Relaxed structures from a DFT study of interstitial O near the interface of Si4O5N2 on Si(001)

They can include metastable forms and reference structures, such as a clean host or a free molecule. Learned potentials proposed many of the starting structures, and made any amorphous part.

A periodic cell (H6N22O55Si154), relaxed in r2SCAN:
237
Lattice="11.5491 0 0 0 11.5491 0 -0.5436 -0.5228 28.8671" pbc="T T T"
O 10.932 7.326 0.146
O 0.536 11.201 0.146
O 3.348 11.256 0.305
Si 10.463 11.391 0.38
Si 9.373 3.88 0.486
O 5.141 6.019 0.585
Si 4.579 7.536 0.649
Si 4.982 11.232 0.635
Si 2.162 3.569 0.661
Si 5.141 3.264 0.829
Si 9.49 7.477 0.997
Si 2.28 7.585 1.017
Si 1.897 11.292 1.085
Si 9.864 1.805 1.595
O 5.568 8.061 1.836
Si 9.574 9.62 1.943
Si 5.461 5.222 2.026
Si 1.792 5.528 2.034
Si 5.313 1.451 2.176
O 8.351 1.477 2.169
Si 1.808 1.79 2.195
Si 9.395 5.521 2.199
Si 5.563 9.649 2.295
Si 1.833 9.408 2.398
Si 7.285 1.674 3.407
Si 11.372 1.841 3.413
Si 7.393 5.587 3.391
Si 11.397 5.559 3.429
Si 7.636 9.648 3.397
Si 3.648 5.555 3.51
Si 11.339 9.45 3.51
Si 3.577 1.711 3.67
Si 3.706 9.553 3.746
Si 7.5 7.592 4.694
Si 7.449 3.656 4.758
Si 11.344 7.494 4.814
Si 11.333 11.432 4.788
Si 3.657 3.685 4.927
Si 11.359 3.696 4.852
Si 3.693 7.502 4.883
Si 7.506 11.427 4.897
Si 3.599 11.422 5.074
Si 9.396 7.519 6.139
Si 5.6 3.668 6.235
Si 9.39 3.685 6.16
Si 1.722 7.526 6.19
Si 5.636 7.538 6.186
Si 9.446 11.434 6.205
Si 1.711 3.683 6.252
Si 1.626 11.415 6.273
Si 5.594 11.388 6.279
Si 9.402 5.615 7.541
Si 9.423 9.465 7.516
Si 1.7 1.772 7.618
Si 5.599 1.757 7.609
Si 9.433 1.784 7.578
Si 1.72 5.626 7.59
Si 5.62 5.618 7.567
Si 5.578 9.443 7.584
Si 1.679 9.457 7.552
Si 3.653 1.746 8.933
Si 3.671 5.628 8.93
Si 11.33 5.625 8.936
Si 3.613 9.472 8.895
Si 7.516 9.477 8.918
Si 11.33 9.469 8.917
Si 7.515 1.75 8.951
Si 11.343 1.771 8.966
Si 7.515 5.617 8.951
Si -0.195 -0.171 10.318
Si 3.638 -0.179 10.291
Si 7.504 -0.17 10.325
Si -0.194 3.688 10.302
Si 3.662 3.67 10.27
Si 7.503 3.673 10.282
Si 3.63 7.581 10.277
Si 7.512 7.57 10.286
Si 11.35 7.575 10.287
Si 9.418 3.636 11.624
Si 1.751 3.652 11.645
Si 5.579 3.678 11.634
Si 9.439 7.596 11.64
Si 5.564 7.651 11.616
Si 1.743 -0.179 11.694
Si 5.546 -0.168 11.667
Si 9.436 -0.163 11.689
Si 1.72 7.548 11.672
Si 9.461 5.604 12.851
Si 5.521 5.687 12.854
Si 5.547 1.751 13.021
Si 1.735 5.577 12.975
Si 1.729 1.748 13.066
Si 9.426 1.753 13.061
Si 1.786 9.455 13.087
Si 5.598 9.515 13.116
Si 9.43 9.487 13.081
Si 7.497 5.768 14.051
Si -0.234 5.428 14.258
Si 3.679 5.666 14.315
Si -0.2 1.702 14.446
Si 7.464 1.719 14.387
Si 3.659 1.806 14.441
Si -0.17 9.413 14.403
Si 3.698 9.453 14.533
Si 7.538 9.619 14.521
Si 7.313 3.852 15.294
Si -0.14 7.357 15.53
Si 7.513 7.544 15.598
Si -0.195 -0.245 15.813
Si 3.726 -0.106 15.821
Si -0.278 3.604 15.843
Si 3.599 3.801 15.752
Si 3.721 7.467 15.878
Si 7.611 -0.02 16.061
Si 9.055 3.854 16.753
Si 5.609 4.439 16.808
Si 9.474 7.081 16.778
Si 1.67 6.873 16.929
Si 1.738 0.17 17.026
H 1.717 1.669 17.035
Si 5.766 6.792 16.956
Si 1.691 4.365 17.068
Si 5.572 -0.048 17.316
N 9.274 5.424 17.413
Si 9.673 -0.047 17.479
O 8.294 2.754 17.786
O 1.358 7.841 18.227
O 5.355 10.103 18.213
N 5.645 1.336 18.437
O 6.03 3.947 18.356
N 9.767 7.628 18.417
O 10.239 1.112 18.529
O 6.268 6.967 18.515
O 9.463 10.229 18.466
Si 6.893 2.594 18.614
O 1.978 3.703 18.552
Si 9.694 6 18.947
Si 1.839 -0.06 19.36
Si 9.38 8.93 19.426
O 11.128 5.432 19.452
N 3.554 -0.111 19.622
O 3.406 8.659 19.563
Si 4.42 9.93 19.556
Si 1.797 8.368 19.685
Si 4.536 1.311 19.8
Si 7.129 7.053 19.89
Si 10.863 1.319 20.032
N 1.042 1.481 19.952
Si 1.921 3.031 20.031
N 7.791 8.656 20.015
N 1.175 9.984 20.046
O 7.396 2.317 20.118
N 8.478 5.915 20.123
N 3.484 2.521 20.573
O 1.348 7.094 20.675
O 7.552 -0.308 20.802
Si 0.44 5.691 20.811
O 10.364 9.023 20.767
O 5.404 9.695 20.817
O 10.598 -0.007 20.912
O 10.138 2.504 20.878
H 6.139 6.824 20.943
O 1.323 4.288 20.973
Si 7.01 9.738 21.069
Si 7.046 1.177 21.241
Si -0.107 10.192 21.177
N 5.365 1.149 21.353
Si 9.009 5.64 21.729
N 10.745 5.856 22.021
H 2.891 0.537 22.097
Si 3.88 1.616 22.081
O 8.613 4.152 22.224
Si 9.253 2.673 22.251
O 8.006 1.642 22.457
O 8.104 6.695 22.559
O 7.316 9.273 22.603
O 0.558 10.376 22.656
Si 7.236 7.819 23.317
O 5.652 7.42 23.371
O 10.197 2.464 23.536
O 3.964 2.057 23.651
H 1.28 4.739 23.719
Si 10.97 6.16 23.706
O 10.824 7.748 24.04
Si 1.036 10.9 24.142
N 0.882 5.476 24.288
O 3.249 8.1 24.33
O 2.546 -0.066 24.365
H 7.085 4.384 24.356
O 9.659 5.544 24.46
O 0.09 0.574 24.592
Si 4.724 7.516 24.694
Si 3.602 1.047 24.918
Si 10.529 1.692 24.911
N 7.846 7.761 24.916
N 0.9 9.498 25.105
N 7.125 4.958 25.188
Si 8.396 6.101 25.318
Si 10.924 8.771 25.299
O 9.803 9.934 25.317
O 4.937 0.286 25.43
O 4.617 6.036 25.393
Si 2.22 8.525 25.533
O 9.25 0.948 25.578
N 5.393 8.631 25.822
O -0.465 2.808 25.929
Si 1.373 5.576 25.941
Si 7.074 8.848 26.029
N 7.298 10.571 26.002
O 3.041 1.96 26.133
Si 5.749 5.152 26.189
O 1.836 7.1 26.207
Si 8.937 11.021 26.169
O 2.482 4.478 26.378
O 2.982 9.405 26.642
Si 5.961 -0.07 26.656
O 10.886 7.957 26.692
N 5.104 3.681 26.819
N 8.883 6.2 26.936
Si 3.404 3.3 27.01
N 0.024 5.301 26.975
Si 4.47 9.116 27.173
O 6.518 1.309 27.306
Si -0.395 3.667 27.289
O 6.312 6.042 27.437
Si 10.475 6.553 27.406
O 7.457 8.407 27.552
O 9.323 10.944 27.742
Si 7.642 6.823 27.949
N 5.134 10.546 27.886
Si 6.065 2.738 27.959
O 9.791 3.711 28.112
O 4.377 7.902 28.222
O 0.62 2.869 28.255
H 1.219 7.319 28.53
O 7.39 3.42 28.581
N 3.145 2.997 28.716

A periodic cell (H6N22O55Si154), relaxed in r2SCAN:
237
Lattice="11.5491 0 0 0 11.5491 0 -0.5436 -0.5228 28.8671" pbc="T T T"
O 10.9 7.29 0.145
Si 9.22 4.059 0.295
O 0.438 11.223 0.302
O 3.336 11.282 0.346
O 5.165 6.036 0.557
Si 4.587 7.549 0.625
Si 10.347 11.236 0.55
Si 4.981 11.258 0.639
Si 2.18 3.571 0.662
O 9.294 2.53 0.777
Si 5.182 3.29 0.781
Si 9.453 7.399 0.987
Si 2.29 7.576 1.012
Si 1.876 11.298 1.134
O 5.574 8.065 1.815
Si 9.581 1.46 1.985
Si 5.472 5.232 2
Si 1.821 5.52 2.037
Si 9.573 9.467 1.997
Si 5.506 1.471 2.12
Si 1.845 1.798 2.213
Si 9.396 5.455 2.171
Si 5.569 9.648 2.289
Si 1.854 9.386 2.409
Si 7.573 1.615 3.338
Si 7.409 5.541 3.379
Si 11.412 5.513 3.405
Si 7.634 9.596 3.416
Si 11.402 1.797 3.467
Si 3.677 5.549 3.506
Si 11.37 9.398 3.537
Si 3.71 1.706 3.613
Si 3.729 9.534 3.753
Si 7.514 3.599 4.733
Si 7.517 7.54 4.699
Si 11.367 7.439 4.819
Si 11.384 11.386 4.818
Si 3.716 3.663 4.907
Si 11.397 3.673 4.867
Si 3.724 7.484 4.887
Si 7.566 11.4 4.881
Si 3.657 11.427 5.046
Si 9.419 7.489 6.141
Si 5.658 3.636 6.214
Si 1.766 3.663 6.239
Si 9.429 3.667 6.166
Si 1.752 7.492 6.19
Si 5.663 7.508 6.193
Si 9.488 11.402 6.214
Si 1.693 11.394 6.269
Si 5.646 11.375 6.26
Si 9.431 5.593 7.549
Si 1.725 9.433 7.543
Si 9.455 9.436 7.521
Si 5.636 1.736 7.601
Si 1.737 1.754 7.611
Si 9.466 1.762 7.577
Si 1.764 5.597 7.591
Si 5.662 5.585 7.562
Si 5.621 9.429 7.572
Si 3.688 1.728 8.926
Si 7.547 1.734 8.949
Si 3.713 5.604 8.928
Si 11.367 5.605 8.932
Si 3.655 9.453 8.888
Si 7.547 9.459 8.919
Si 11.37 9.454 8.909
Si 11.378 1.755 8.96
Si 7.546 5.6 8.958
Si -0.165 -0.186 10.312
Si 7.533 -0.185 10.324
Si 3.694 3.65 10.27
Si -0.165 3.671 10.298
Si 7.531 3.655 10.284
Si -0.163 7.561 10.279
Si 3.668 7.563 10.272
Si 7.54 7.555 10.289
Si 3.667 11.353 10.285
Si 1.779 3.639 11.641
Si 9.447 3.625 11.621
Si 5.607 3.664 11.636
Si 5.593 7.64 11.62
Si 9.472 7.588 11.635
Si 1.771 -0.19 11.689
Si 5.572 -0.18 11.665
Si 9.465 -0.173 11.684
Si 1.753 7.538 11.666
Si 9.488 5.596 12.845
Si 5.544 5.676 12.854
Si 5.569 1.74 13.021
Si 1.76 5.567 12.969
Si 1.752 1.738 13.062
Si 9.45 1.744 13.058
Si 1.808 9.447 13.085
Si 5.622 9.509 13.117
Si 9.456 9.48 13.079
Si 7.524 5.763 14.044
Si -0.21 5.425 14.254
Si 3.698 5.66 14.312
Si -0.179 1.7 14.443
Si 7.486 1.713 14.385
Si 3.678 1.802 14.439
Si -0.148 9.412 14.406
Si 3.717 9.451 14.531
Si 7.563 9.617 14.519
Si 7.332 3.848 15.287
Si -0.123 7.353 15.528
Si 7.533 7.54 15.589
Si -0.181 -0.24 15.815
Si 3.739 -0.107 15.821
Si -0.263 3.604 15.841
Si 3.611 3.797 15.751
Si 3.735 7.465 15.871
Si 7.626 -0.02 16.065
Si 9.067 3.853 16.753
Si 5.622 4.443 16.795
Si 9.489 7.076 16.775
Si 5.78 6.796 16.944
Si 1.687 6.874 16.928
Si 1.75 0.178 17.027
H 1.736 1.677 17.033
Si 1.701 4.368 17.067
Si 5.582 -0.04 17.317
N 9.282 5.423 17.416
Si 9.686 -0.034 17.485
O 8.3 2.756 17.784
O 1.375 7.844 18.225
O 5.359 10.113 18.214
O 6.038 3.96 18.345
N 5.65 1.348 18.435
N 9.773 7.63 18.413
O 10.236 1.123 18.547
O 6.276 6.978 18.504
O 9.49 10.233 18.461
Si 6.897 2.607 18.611
O 1.973 3.714 18.557
Si 9.691 6.004 18.951
Si 1.838 -0.048 19.361
Si 9.39 8.934 19.418
O 11.121 5.436 19.463
N 3.554 -0.099 19.619
O 3.414 8.67 19.571
Si 4.423 9.945 19.558
Si 1.804 8.377 19.684
Si 4.534 1.325 19.795
Si 7.127 7.074 19.883
N 1.037 1.492 19.961
Si 1.914 3.045 20.037
N 7.795 8.677 20
N 1.177 9.992 20.04
Si 10.859 1.325 20.053
O 7.392 2.349 20.12
N 8.471 5.934 20.126
N 3.479 2.535 20.57
O 1.349 7.106 20.675
O 7.556 -0.275 20.772
Si 0.433 5.71 20.819
O 10.37 9.02 20.762
O 5.415 9.718 20.814
O 10.598 -0.009 20.92
O 10.139 2.501 20.918
H 6.132 6.855 20.933
O 1.313 4.301 20.981
Si 7.022 9.77 21.049
Si 7.04 1.201 21.233
Si -0.103 10.19 21.175
N 5.361 1.163 21.347
Si 8.999 5.668 21.735
N 10.734 5.903 22.024
H 2.892 0.545 22.09
Si 3.876 1.629 22.074
O 8.613 4.177 22.229
Si 9.234 2.689 22.278
O 7.98 1.662 22.463
O 8.087 6.728 22.557
O 7.348 9.323 22.584
O 0.564 10.364 22.653
O 5.642 7.514 23.346
Si 7.236 7.876 23.306
O 3.953 2.074 23.642
O 10.13 2.478 23.595
H 1.244 4.79 23.711
Si 10.95 6.221 23.708
O 10.785 7.803 24.076
Si 1.021 10.915 24.134
H 7.071 4.432 24.318
N 0.871 5.545 24.273
O 3.234 8.192 24.314
O 2.528 -0.046 24.355
O 9.639 5.585 24.449
O 0.057 0.582 24.556
Si 4.708 7.6 24.664
Si 3.583 1.068 24.909
N 7.835 7.819 24.908
Si 10.529 1.706 24.953
N 7.086 5.025 25.136
N 0.88 9.535 25.126
O 4.572 6.106 25.326
Si 8.37 6.15 25.295
O 4.919 0.316 25.432
Si 10.909 8.81 25.352
Si 2.211 8.574 25.536
O 9.797 9.972 25.457
O 9.301 0.983 25.731
N 5.386 8.691 25.813
O -0.388 2.83 25.917
Si 1.36 5.626 25.926
Si 7.069 8.904 26.032
N 7.298 10.63 26.042
O 3.003 1.98 26.114
Si 5.7 5.221 26.122
O 1.848 7.139 26.2
Si 8.933 11.061 26.312
O 2.442 4.504 26.362
O 2.971 9.453 26.648
Si 5.95 -0.01 26.662
N 5.042 3.747 26.735
O 10.899 7.976 26.732
N 8.857 6.241 26.914
Si 3.369 3.326 26.978
N 0.017 5.337 26.956
Si 4.463 9.166 27.168
O 6.498 1.396 27.27
Si -0.378 3.7 27.273
O 6.257 6.141 27.351
Si 10.452 6.563 27.4
O 7.453 8.447 27.555
Si 6.04 2.853 27.857
Si 7.603 6.852 27.919
N 5.122 10.596 27.888
O 9.233 10.964 27.91
O 9.775 3.762 28.028
O 4.368 7.95 28.218
O 0.606 2.919 28.28
O 7.314 3.739 28.307
H 1.199 7.308 28.537
N 3.156 2.995 28.695

A periodic cell (H6N22O55Si154, charge +1, net moment 1 μB), relaxed in r2SCAN:
237
Lattice="11.5491 0 0 0 11.5491 0 -0.5436 -0.5228 28.8671" pbc="T T T"
O 10.899 7.289 0.145
Si 9.219 4.055 0.291
O 0.437 11.221 0.319
O 3.338 11.286 0.367
Si 10.343 11.235 0.548
O 5.167 6.034 0.565
Si 4.593 7.549 0.625
Si 4.986 11.265 0.635
Si 2.178 3.57 0.656
O 9.292 2.528 0.782
Si 5.181 3.287 0.773
Si 9.45 7.397 0.98
Si 2.293 7.574 1.008
Si 1.874 11.299 1.141
O 5.579 8.069 1.817
Si 9.579 1.46 1.987
Si 5.475 5.229 2.003
Si 1.82 5.519 2.044
Si 9.568 9.463 1.999
Si 5.511 1.476 2.129
Si 1.842 1.803 2.227
Si 9.396 5.453 2.167
Si 5.571 9.647 2.3
Si 1.851 9.376 2.417
Si 7.576 1.614 3.345
Si 7.412 5.538 3.38
Si 11.409 5.512 3.404
Si 7.636 9.597 3.423
Si 11.399 1.797 3.472
Si 3.677 5.541 3.506
Si 11.364 9.402 3.537
Si 3.712 1.703 3.614
Si 3.725 9.533 3.757
Si 7.515 3.601 4.738
Si 7.518 7.538 4.701
Si 11.37 7.438 4.82
Si 11.385 11.385 4.826
Si 3.715 3.661 4.915
Si 11.394 3.676 4.872
Si 3.725 7.477 4.892
Si 7.569 11.399 4.888
Si 3.659 11.423 5.055
Si 9.42 7.492 6.141
Si 5.66 3.635 6.216
Si 1.765 3.662 6.241
Si 9.429 3.668 6.17
Si 1.752 7.495 6.191
Si 5.665 7.509 6.194
Si 9.488 11.403 6.22
Si 1.693 11.396 6.274
Si 5.649 11.375 6.265
Si 9.433 5.595 7.548
Si 1.73 9.433 7.548
Si 9.457 9.436 7.522
Si 5.635 1.738 7.606
Si 1.738 1.756 7.616
Si 9.467 1.764 7.581
Si 1.765 5.598 7.591
Si 5.658 5.585 7.562
Si 5.621 9.429 7.575
Si 3.689 1.73 8.93
Si 3.713 5.607 8.929
Si 11.367 5.608 8.931
Si 3.659 9.454 8.892
Si 7.549 9.46 8.92
Si 11.37 9.457 8.909
Si 7.548 1.735 8.951
Si 11.378 1.756 8.962
Si 7.547 5.604 8.955
Si -0.162 -0.185 10.311
Si 7.534 -0.183 10.323
Si -0.162 3.674 10.296
Si 3.692 3.653 10.269
Si 7.53 3.659 10.28
Si -0.16 7.561 10.277
Si 3.669 7.563 10.273
Si 7.54 7.555 10.287
Si 3.669 11.355 10.288
Si 1.778 3.642 11.641
Si 9.448 3.627 11.617
Si 5.607 3.668 11.634
Si 5.594 7.642 11.621
Si 9.473 7.591 11.632
Si 1.771 -0.188 11.69
Si 5.575 -0.178 11.666
Si 9.467 -0.172 11.68
Si 1.754 7.541 11.667
Si 9.489 5.598 12.839
Si 5.541 5.677 12.852
Si 5.57 1.744 13.018
Si 1.76 5.571 12.966
Si 1.753 1.74 13.059
Si 9.452 1.744 13.052
Si 1.81 9.449 13.085
Si 5.623 9.51 13.115
Si 9.457 9.482 13.075
Si 7.524 5.765 14.043
Si -0.21 5.427 14.253
Si 3.697 5.663 14.314
Si -0.178 1.7 14.443
Si 7.49 1.714 14.383
Si 3.679 1.803 14.439
Si -0.148 9.414 14.406
Si 3.719 9.454 14.532
Si 7.564 9.62 14.518
Si 7.33 3.849 15.283
Si -0.121 7.354 15.526
Si 7.533 7.542 15.585
Si 3.612 3.798 15.749
Si -0.179 -0.238 15.813
Si 3.739 -0.105 15.82
Si -0.261 3.605 15.836
Si 3.736 7.468 15.871
Si 7.627 -0.018 16.062
Si 9.066 3.852 16.754
Si 5.624 4.445 16.796
Si 9.489 7.074 16.776
Si 5.781 6.799 16.945
Si 1.686 6.876 16.93
Si 1.751 0.18 17.029
H 1.734 1.679 17.023
Si 1.703 4.369 17.07
Si 5.582 -0.038 17.319
N 9.282 5.421 17.412
Si 9.689 -0.034 17.488
O 8.299 2.753 17.777
O 1.373 7.848 18.221
O 5.359 10.113 18.209
O 6.042 3.961 18.34
N 5.649 1.349 18.431
N 9.771 7.629 18.409
O 10.237 1.124 18.545
O 6.279 6.979 18.5
O 9.489 10.229 18.454
Si 6.897 2.605 18.611
O 1.974 3.711 18.553
Si 9.69 6.004 18.952
Si 1.84 -0.048 19.366
Si 9.389 8.933 19.417
O 11.122 5.438 19.459
N 3.556 -0.099 19.614
O 3.414 8.67 19.562
Si 4.424 9.944 19.555
Si 1.805 8.378 19.683
Si 4.534 1.325 19.795
Si 7.127 7.074 19.884
N 1.038 1.491 19.959
Si 1.914 3.044 20.037
N 7.795 8.676 19.998
N 1.179 9.993 20.04
Si 10.86 1.325 20.055
O 7.396 2.347 20.117
N 8.47 5.933 20.124
N 3.48 2.535 20.567
O 1.35 7.106 20.67
O 7.557 -0.275 20.768
Si 0.433 5.71 20.817
O 10.372 9.018 20.757
O 5.415 9.717 20.81
O 10.598 -0.011 20.917
O 10.14 2.501 20.918
H 6.128 6.855 20.931
O 1.312 4.301 20.976
Si 7.022 9.77 21.048
Si 7.042 1.2 21.232
Si -0.104 10.189 21.174
N 5.363 1.164 21.344
Si 8.998 5.667 21.735
N 10.734 5.904 22.022
H 2.894 0.546 22.09
Si 3.879 1.63 22.074
O 8.612 4.176 22.227
Si 9.234 2.689 22.279
O 7.981 1.662 22.462
O 8.086 6.728 22.556
O 7.347 9.322 22.583
O 0.562 10.359 22.652
O 5.641 7.514 23.347
Si 7.235 7.876 23.305
O 3.955 2.071 23.642
O 10.129 2.48 23.596
H 1.254 4.797 23.708
Si 10.95 6.221 23.706
O 10.784 7.802 24.078
Si 1.019 10.913 24.133
H 7.067 4.434 24.316
N 0.871 5.544 24.273
O 3.231 8.195 24.319
O 2.527 -0.049 24.355
O 9.64 5.584 24.449
O 0.055 0.579 24.554
Si 4.706 7.601 24.663
Si 3.582 1.064 24.906
N 7.833 7.818 24.908
Si 10.53 1.705 24.95
N 7.085 5.024 25.137
N 0.878 9.536 25.13
O 4.568 6.108 25.328
Si 8.37 6.149 25.291
O 4.916 0.313 25.435
Si 10.908 8.809 25.351
Si 2.208 8.574 25.54
O 9.795 9.97 25.459
O 9.303 0.984 25.735
N 5.386 8.692 25.814
O -0.382 2.826 25.917
Si 1.358 5.627 25.925
Si 7.069 8.903 26.031
N 7.299 10.629 26.046
O 3.004 1.976 26.115
Si 5.698 5.223 26.119
O 1.847 7.139 26.206
Si 8.934 11.062 26.31
O 2.438 4.503 26.368
Si 5.952 -0.01 26.659
N 5.04 3.747 26.736
O 10.897 7.977 26.735
O 2.967 9.451 26.657
N 8.855 6.239 26.913
Si 3.368 3.324 26.971
N 0.016 5.337 26.957
Si 4.463 9.165 27.166
O 6.499 1.394 27.272
Si -0.381 3.699 27.267
O 6.252 6.139 27.355
Si 10.45 6.562 27.397
O 7.451 8.447 27.556
Si 6.04 2.853 27.85
Si 7.601 6.85 27.913
N 5.12 10.597 27.891
O 9.236 10.963 27.911
O 9.771 3.756 28.023
O 4.371 7.957 28.227
O 0.598 2.92 28.286
O 7.307 3.738 28.315
H 1.196 7.31 28.537
N 3.154 2.991 28.696

A periodic cell (H6N22O55Si154), relaxed in r2SCAN:
237
Lattice="11.5491 0 0 0 11.5491 0 -0.5436 -0.5228 28.8671" pbc="T T T"
O 10.913 7.307 0.151
O 3.193 11.135 0.205
O 0.375 11.311 0.281
Si 4.821 11.216 0.543
Si 10.291 11.434 0.52
Si 9.296 3.848 0.556
O 5.197 6.043 0.607
Si 4.602 7.548 0.646
Si 2.129 3.609 0.655
Si 5.026 3.358 0.759
Si 9.47 7.467 0.995
Si 2.298 7.596 1.03
Si 1.813 11.299 1.096
Si 9.753 1.839 1.844
O 5.617 8.117 1.788
Si 5.15 1.47 1.94
Si 5.484 5.237 2.05
Si 1.79 5.549 2.05
Si 9.545 9.594 1.971
O 6.773 1.482 2.209
Si 1.924 1.807 2.197
Si 9.398 5.529 2.214
Si 5.545 9.699 2.266
Si 1.808 9.414 2.409
Si 7.906 1.739 3.369
Si -0.052 1.87 3.433
Si 7.417 5.606 3.421
Si 11.407 5.578 3.444
Si 7.619 9.677 3.403
Si 3.663 5.572 3.512
Si 11.331 9.459 3.533
Si 3.698 1.709 3.692
Si 3.707 9.563 3.731
Si 7.509 7.621 4.706
Si 7.572 3.674 4.769
Si 11.361 7.508 4.834
Si 11.416 11.452 4.799
Si 7.668 -0.07 4.875
Si 3.737 3.702 4.926
Si 11.438 3.719 4.873
Si 3.716 7.52 4.882
Si 3.686 11.42 5.082
Si 5.691 3.677 6.221
Si 9.479 3.713 6.193
Si 1.753 7.543 6.197
Si 9.417 7.537 6.153
Si 5.66 7.561 6.192
Si 5.711 11.434 6.238
Si 9.55 11.432 6.239
Si 1.792 3.703 6.26
Si 1.71 11.428 6.279
Si 9.487 9.47 7.542
Si 1.756 1.789 7.621
Si 5.657 1.776 7.604
Si 9.492 1.799 7.591
Si 1.777 5.645 7.598
Si 5.677 5.631 7.559
Si 9.458 5.641 7.564
Si 1.737 9.473 7.559
Si 5.652 9.486 7.562
Si 3.709 1.763 8.93
Si -0.161 5.646 8.947
Si 3.731 5.645 8.929
Si -0.157 9.482 8.933
Si 3.682 9.501 8.882
Si 7.569 9.495 8.924
Si -0.149 1.788 8.974
Si 7.567 1.767 8.954
Si 7.561 5.635 8.958
Si -0.147 -0.154 10.325
Si 3.685 -0.159 10.29
Si 7.549 -0.152 10.329
Si -0.147 3.706 10.306
Si 3.71 3.687 10.269
Si 7.546 3.689 10.286
Si -0.141 7.591 10.301
Si 3.692 7.606 10.268
Si 7.56 7.588 10.291
Si 1.797 3.668 11.646
Si 5.621 3.694 11.637
Si 9.461 3.653 11.624
Si 9.487 7.614 11.643
Si 5.611 7.67 11.621
Si 1.79 -0.161 11.696
Si 5.588 -0.15 11.668
Si 9.48 -0.145 11.691
Si 1.78 7.568 11.672
Si 9.5 5.621 12.85
Si 5.557 5.704 12.855
Si 5.581 1.767 13.023
Si 1.779 5.594 12.973
Si 1.766 1.765 13.067
Si 9.462 1.771 13.062
Si 1.827 9.474 13.089
Si 5.636 9.535 13.118
Si 9.468 9.505 13.083
Si 7.535 5.782 14.048
Si -0.195 5.445 14.254
Si 3.714 5.681 14.317
Si -0.167 1.719 14.446
Si 7.496 1.733 14.386
Si 3.692 1.823 14.443
Si -0.132 9.431 14.403
Si 3.733 9.472 14.534
Si 7.574 9.638 14.521
Si 7.338 3.866 15.289
Si -0.114 7.373 15.528
Si 7.538 7.56 15.59
Si -0.173 -0.227 15.814
Si 3.748 -0.089 15.823
Si -0.252 3.621 15.841
Si 3.624 3.816 15.755
Si 3.743 7.485 15.875
Si 7.631 -0.002 16.063
Si 9.075 3.865 16.75
Si 5.633 4.455 16.804
Si 9.494 7.095 16.77
Si 5.785 6.809 16.942
Si 1.693 6.888 16.928
Si 1.757 0.189 17.027
H 1.744 1.688 17.038
Si 1.711 4.382 17.068
Si 5.589 -0.03 17.319
N 9.29 5.439 17.403
Si 9.687 -0.03 17.477
O 8.311 2.772 17.788
O 1.371 7.854 18.226
O 5.367 10.122 18.216
N 5.655 1.357 18.436
O 6.05 3.968 18.353
N 9.773 7.642 18.412
O 10.246 1.129 18.53
O 6.275 6.991 18.502
O 9.473 10.244 18.461
Si 6.907 2.612 18.614
O 1.985 3.722 18.555
Si 9.696 6.014 18.94
Si 1.844 -0.043 19.36
O 11.127 5.445 19.449
Si 9.382 8.943 19.418
N 3.56 -0.093 19.618
O 3.412 8.677 19.564
Si 4.426 9.948 19.555
Si 1.803 8.384 19.684
Si 4.54 1.331 19.796
Si 7.128 7.069 19.879
Si 10.865 1.333 20.036
N 1.043 1.497 19.954
Si 1.919 3.049 20.033
N 7.794 8.671 20.01
N 1.179 10 20.043
O 7.406 2.329 20.118
N 8.47 5.924 20.107
N 3.481 2.536 20.573
O 1.346 7.111 20.674
O 7.554 -0.294 20.801
Si 0.433 5.712 20.81
O 10.366 9.031 20.759
O 5.407 9.711 20.817
O 10.595 0.002 20.905
O 10.144 2.511 20.895
H 6.134 6.84 20.927
O 1.314 4.304 20.975
Si 7.013 9.752 21.066
Si 7.045 1.191 21.239
Si -0.109 10.202 21.169
N 5.365 1.169 21.35
Si 8.995 5.65 21.714
N 10.725 5.89 22.007
H 2.899 0.531 22.085
Si 3.874 1.624 22.075
O 8.612 4.162 22.216
Si 9.246 2.68 22.261
O 7.996 1.654 22.461
O 8.087 6.703 22.543
O 7.315 9.283 22.601
O 0.541 10.379 22.652
O 5.636 7.427 23.34
Si 7.222 7.825 23.306
O 3.932 2.066 23.645
O 10.166 2.462 23.562
H 1.18 4.732 23.71
Si 10.923 6.198 23.692
O 10.751 7.78 24.053
Si 0.998 10.895 24.145
H 7.075 4.391 24.33
N 0.823 5.499 24.266
O 3.213 8.074 24.295
O 2.502 -0.057 24.357
O 9.627 5.552 24.445
O 0.034 0.551 24.605
Si 4.698 7.51 24.656
Si 3.57 1.047 24.904
Si 10.484 1.677 24.935
N 7.824 7.765 24.909
N 0.863 9.486 25.097
N 7.106 4.96 25.164
Si 8.372 6.105 25.311
Si 10.885 8.775 25.337
O 4.907 0.279 25.394
O 4.599 6.034 25.357
Si 2.178 8.492 25.497
O 9.776 9.939 25.467
O 9.206 0.948 25.62
N 5.369 8.622 25.785
Si 1.308 5.559 25.917
O 11.045 2.788 25.956
Si 7.046 8.848 26.021
N 7.256 10.573 26.026
O 3.023 1.947 26.134
Si 5.728 5.154 26.157
O 1.787 7.077 26.186
O 2.441 4.463 26.26
Si 8.881 11.044 26.266
Si 5.9 -0.076 26.645
O 2.948 9.37 26.596
O 10.884 7.923 26.706
N 5.075 3.689 26.777
Si 3.368 3.331 26.948
N 8.861 6.189 26.933
N -0.012 5.259 26.994
Si 4.432 9.085 27.128
O 6.433 1.302 27.317
Si -0.458 3.628 27.328
O 6.292 6.036 27.412
Si 10.452 6.527 27.414
O 7.425 8.397 27.544
N 5.049 10.527 27.841
O 9.183 -0.494 27.865
Si 6.007 2.747 27.949
Si 7.617 6.814 27.942
O 9.732 3.627 28.169
O 4.346 7.873 28.18
O 0.551 2.83 28.298
H 1.232 7.31 28.539
N 3.07 3.151 28.649
O 7.333 3.395 28.613
